Relaxed surfaces of YHf2N3 (P-3m1)

Miller indices refer to the conventional cell with roughly a = 3.2 Å, c = 8.0 Å. A slab's termination, or an adsorbate's site, needn't be the most stable one. Unless it was free, the lattice is the bulk crystal's, which may come from another functional.

A (01-12) slab (10 Hf, 15 N and 5 Y atoms), relaxed in PBEsol:
30
Lattice="3.2435 0 0 0 9.8003 0 0 0 24.6923" pbc="T T F"
N 1.622 1.801 7.659
Y 0 9.77 7.71
N 1.622 4.902 7.754
N 1.622 8.002 7.768
Hf 0 3.309 7.853
Hf 0 6.489 7.937
N 0 3.355 9.945
Y 1.622 1.575 10.058
Hf 1.622 4.923 10.072
N 0 6.51 10.062
Hf 1.622 8.117 10.065
N 0 9.644 10.077
Y 0 3.22 12.346
N 1.622 4.988 12.286
Hf 0 6.524 12.315
N 1.622 8.121 12.346
N 1.622 1.453 12.407
Hf 0 9.717 12.377
Hf 1.622 1.518 14.62
Y 1.622 4.866 14.634
N 0 6.597 14.615
Hf 1.622 8.124 14.627
N 0 9.731 14.631
N 0 3.086 14.748
Hf 0 3.132 16.839
Hf 0 9.752 16.756
N 1.622 1.538 16.938
N 1.622 8.239 16.924
N 1.622 4.64 17.034
Y 0 6.471 16.982

A (01-12) slab with Y2 beyond the crystal's formula (20 Hf, 30 N and 12 Y atoms), relaxed in PBEsol:
62
Lattice="3.2435 0 0 0 19.6006 0 0 0 26.9939" pbc="T T F"
Y 0 9.482 7.593
Y 0 0.059 7.704
N 1.622 1.736 7.703
N 1.622 7.873 7.748
N 1.622 4.815 7.763
Hf 0 3.264 7.901
Hf 0 6.355 7.943
Y 1.622 11.513 9.89
N 0 3.315 9.984
N 0 6.468 10.047
Hf 1.622 8.117 10.017
N 0 9.651 9.974
N 0 13.278 9.988
Y 1.622 1.513 10.099
Hf 1.622 4.87 10.091
N 0 19.412 10.131
Hf 1.622 14.76 10.19
N 0 16.32 10.152
Hf 1.622 17.865 10.165
Hf 0 9.731 12.233
N 1.622 4.978 12.296
Hf 0 6.522 12.277
N 1.622 8.129 12.299
N 1.622 11.259 12.272
N 1.622 14.785 12.268
Y 0 3.195 12.352
Y 0 12.996 12.353
Hf 0 16.357 12.443
N 1.622 17.917 12.399
Hf 0 19.495 12.401
N 1.622 1.425 12.501
N 0 6.626 14.493
Y 1.622 4.856 14.642
Hf 1.622 8.157 14.593
N 0 9.734 14.595
Hf 1.622 11.295 14.55
Y 1.622 14.656 14.641
Hf 1.622 1.529 14.717
N 0 3.073 14.698
N 0 12.867 14.726
N 0 16.393 14.721
N 0 19.523 14.695
Hf 1.622 17.921 14.761
Hf 0 9.786 16.829
N 1.622 11.331 16.842
Hf 0 12.892 16.804
N 1.622 1.583 16.947
Hf 0 3.181 16.903
Y 0 6.538 16.895
N 1.622 8.24 16.863
N 1.622 4.736 17.009
N 1.622 14.373 17.006
N 1.622 18.001 17.02
Hf 0 19.534 16.977
Y 0 16.138 17.103
Hf 1.622 1.696 19.051
Hf 1.622 4.787 19.093
N 0 0.178 19.246
N 0 3.236 19.23
N 0 6.315 19.291
Y 1.622 7.992 19.289
Y 1.622 18.17 19.401

A (01-12) slab with Hf2NY beyond the crystal's formula (20 Hf, 28 N and 10 Y atoms), relaxed in PBEsol:
58
Lattice="6.487 0 0 0 9.8003 0 0 0 24.6923" pbc="T T F"
N 1.622 1.802 7.616
Y 0.044 9.699 7.692
Y 3.199 9.699 7.692
Hf 0.077 3.391 7.849
Hf 3.167 3.391 7.849
N 1.622 4.892 7.779
N 4.865 4.89 7.751
N 1.622 8.008 7.769
N 4.865 7.996 7.782
Hf 3.258 6.481 7.951
Hf 6.473 6.481 7.951
Y 1.622 1.58 10.019
N 3.245 3.374 9.959
N 6.485 3.374 9.959
Y 4.865 1.578 10.058
Hf 1.622 4.908 10.088
Hf 4.865 4.894 10.081
N 3.247 6.51 10.074
N 6.483 6.51 10.074
Hf 1.622 8.133 10.071
Hf 4.865 8.137 10.072
N 3.247 9.636 10.082
N 6.483 9.636 10.082
Y 0 3.22 12.346
Y 3.243 3.22 12.346
N 1.622 4.993 12.313
N 4.865 4.993 12.296
Hf 3.249 6.524 12.335
Hf 6.482 6.524 12.335
N 4.865 8.123 12.337
N 1.622 1.448 12.397
N 4.865 1.448 12.38
N 1.622 8.118 12.355
Hf 0.005 9.717 12.357
Hf 3.238 9.717 12.357
Hf 1.622 1.547 14.611
Hf 4.865 1.533 14.604
Y 1.622 4.862 14.634
N 0.004 6.605 14.611
N 3.24 6.605 14.611
Hf 1.622 8.104 14.62
Hf 4.865 8.108 14.622
N 0.004 9.731 14.619
N 3.24 9.731 14.619
N 0.002 3.067 14.733
N 3.242 3.067 14.733
Y 4.865 4.861 14.674
Hf 0.014 9.76 16.741
Hf 3.229 9.76 16.741
Hf 3.32 3.049 16.843
Hf 6.41 3.049 16.843
N 4.865 1.549 16.913
N 1.622 1.551 16.941
N 1.622 8.245 16.91
N 4.865 8.233 16.923
Y 3.288 6.542 17
Y 6.443 6.542 17
N 4.865 4.639 17.077

A (01-12) slab with Hf4N6 beyond the crystal's formula (20 Hf, 30 N and 8 Y atoms), relaxed in PBEsol:
58
Lattice="3.2435 0 0 0 19.6006 0 0 0 26.9939" pbc="T T F"
N 1.622 2.133 7.743
Hf 0 3.35 7.805
N 1.622 5.032 7.859
Hf 0 6.621 7.927
N 1.622 7.897 7.978
Y 1.622 1.441 9.831
N 0 3.361 9.931
N 0 6.549 10.049
Hf 1.622 8.255 9.995
Y 1.622 11.446 9.985
N 0 13.229 9.974
Hf 1.622 4.921 10.083
N 0 9.724 10.15
N 0 16.297 10.097
Hf 1.622 14.729 10.174
N 0 19.332 10.156
Hf 1.622 17.848 10.269
N 1.622 14.766 12.236
Y 0 3.181 12.336
N 1.622 4.983 12.257
Hf 0 6.542 12.333
N 1.622 8.127 12.295
N 1.622 11.281 12.288
N 1.622 17.905 12.349
N 1.622 1.436 12.372
Hf 0 9.746 12.379
Y 0 13 12.377
Hf 0 16.317 12.425
Hf 0 19.531 12.408
N 0 6.615 14.622
Hf 1.622 8.12 14.586
N 0 9.746 14.645
Hf 1.622 11.335 14.569
Y 1.622 14.652 14.617
Hf 1.622 17.906 14.615
Hf 1.622 1.509 14.661
N 0 3.068 14.736
Y 1.622 4.87 14.658
N 0 16.371 14.706
N 0 19.525 14.699
N 0 12.886 14.758
Hf 0 9.804 16.725
N 1.622 8.32 16.838
Hf 0 12.923 16.82
N 1.622 17.928 16.844
N 1.622 1.502 16.945
Hf 0 3.13 16.911
N 1.622 11.355 16.897
N 1.622 14.422 17.02
Y 0 16.205 17.009
Hf 0 19.397 16.999
N 1.622 4.69 17.063
Y 0 6.61 17.163
N 0 0.154 19.016
Hf 1.622 1.43 19.067
N 0 3.019 19.135
Hf 1.622 4.701 19.189
N 0 5.918 19.251
